Relaxed structures from a DFT study of a free-standing 1.63 nm diameter [110] nanowire of CoSi2 (Fm-3m); 63 atoms per repeat

They can include metastable forms, forms that only their symmetry keeps from distorting, and reference structures, such as a clean host or a free molecule. Many lattices were held, and may come from another functional.

A wire (21 Co and 42 Si atoms), relaxed in PBEsol:
63
Lattice="3.757 0 0 0 26.9 0 0 -13.45 23.2961" pbc="T F F"
Si 1.878 3.319 4.742
Si 0 6.473 4.735
Si 1.878 9.691 4.719
Co 0 4.276 5.37
Co 1.878 7.562 5.4
Co 0 10.85 5.355
Si 0 8.693 6.132
Si 0 2.186 6.233
Si 1.878 5.42 6.151
Si 1.878 11.849 6.224
Si 0 10.862 7.649
Si 1.878 1.101 7.671
Si 0 4.384 7.663
Si 1.878 7.623 7.67
Co 0 8.693 8.44
Co 0 2.264 8.493
Co 1.878 5.448 8.451
Co 1.878 11.937 8.45
Si 0 0.107 9.173
Si 1.878 3.293 9.221
Si 0 6.538 9.218
Si 1.878 9.781 9.19
Si 0 12.94 9.23
Si 1.878 -0.921 10.738
Si 0 8.701 10.734
Si 1.878 11.947 10.726
Si 0 2.188 10.769
Si 1.878 5.466 10.758
Co 0 -0.01 11.43
Co 1.878 3.286 11.51
Co 0 6.538 11.516
Co 1.878 9.79 11.511
Co 0 13.061 11.507
Si 1.878 1.108 12.249
Si 0 10.896 12.236
Si 0 4.372 12.281
Si 1.878 7.601 12.268
Si 1.878 13.931 12.338
Si 0 0.123 13.714
Si 1.878 3.274 13.821
Si 0 6.522 13.816
Si 1.878 9.75 13.787
Si 0 12.993 13.817
Co 1.878 1.112 14.519
Co 0 10.794 14.525
Co 0 4.355 14.573
Co 1.878 7.617 14.584
Co 1.878 13.955 14.578
Si 0 2.18 15.342
Si 1.878 5.425 15.348
Si 1.878 11.874 15.289
Si 0 8.669 15.384
Si 1.878 1.179 16.753
Si 0 10.859 16.835
Si 0 4.333 16.881
Si 1.878 7.596 16.88
Co 1.878 11.897 17.489
Co 0 2.166 17.635
Co 1.878 5.446 17.627
Co 0 8.704 17.668
Si 1.878 9.777 18.212
Si 1.878 3.318 18.287
Si 0 6.516 18.314

A wire (21 Co and 42 Si atoms), relaxed in r2SCAN:
63
Lattice="3.757 0 0 0 26.9 0 0 -13.45 23.2961" pbc="T F F"
Si 1.878 3.345 4.711
Si 0 6.481 4.741
Si 1.878 9.69 4.72
Co 0 4.271 5.361
Co 1.878 7.566 5.399
Co 0 10.859 5.354
Si 1.878 5.419 6.14
Si 0 8.698 6.124
Si 0 2.206 6.243
Si 1.878 11.846 6.229
Si 1.878 1.102 7.67
Si 0 4.387 7.657
Si 1.878 7.623 7.666
Si 0 10.87 7.65
Co 1.878 5.446 8.443
Co 0 8.695 8.435
Co 0 2.265 8.492
Co 1.878 11.937 8.452
Si 0 0.125 9.186
Si 1.878 3.294 9.221
Si 0 6.538 9.214
Si 1.878 9.782 9.184
Si 0 12.938 9.225
Si 0 8.701 10.731
Si 1.878 11.958 10.727
Si 1.878 -0.941 10.772
Si 0 2.184 10.772
Si 1.878 5.459 10.752
Co 0 -0.019 11.427
Co 1.878 3.278 11.509
Co 0 6.535 11.513
Co 1.878 9.795 11.508
Co 0 13.068 11.507
Si 1.878 1.098 12.249
Si 0 10.901 12.235
Si 0 4.368 12.282
Si 1.878 7.603 12.268
Si 1.878 13.939 12.332
Si 0 0.132 13.717
Si 1.878 3.27 13.82
Si 0 6.518 13.816
Si 1.878 9.748 13.785
Si 0 12.982 13.805
Co 1.879 1.113 14.52
Co 0 10.792 14.525
Co 0 4.351 14.575
Co 1.878 7.616 14.588
Co 1.878 13.956 14.578
Si 0 2.173 15.347
Si 1.878 5.42 15.349
Si 1.878 11.876 15.296
Si 0 8.668 15.39
Si 1.879 1.179 16.75
Si 0 10.84 16.831
Si 0 4.334 16.886
Si 1.878 7.597 16.887
Co 1.879 11.89 17.498
Co 0 2.165 17.642
Co 1.878 5.445 17.625
Co 0 8.701 17.675
Si 1.878 9.768 18.224
Si 1.879 3.32 18.281
Si 0 6.507 18.312
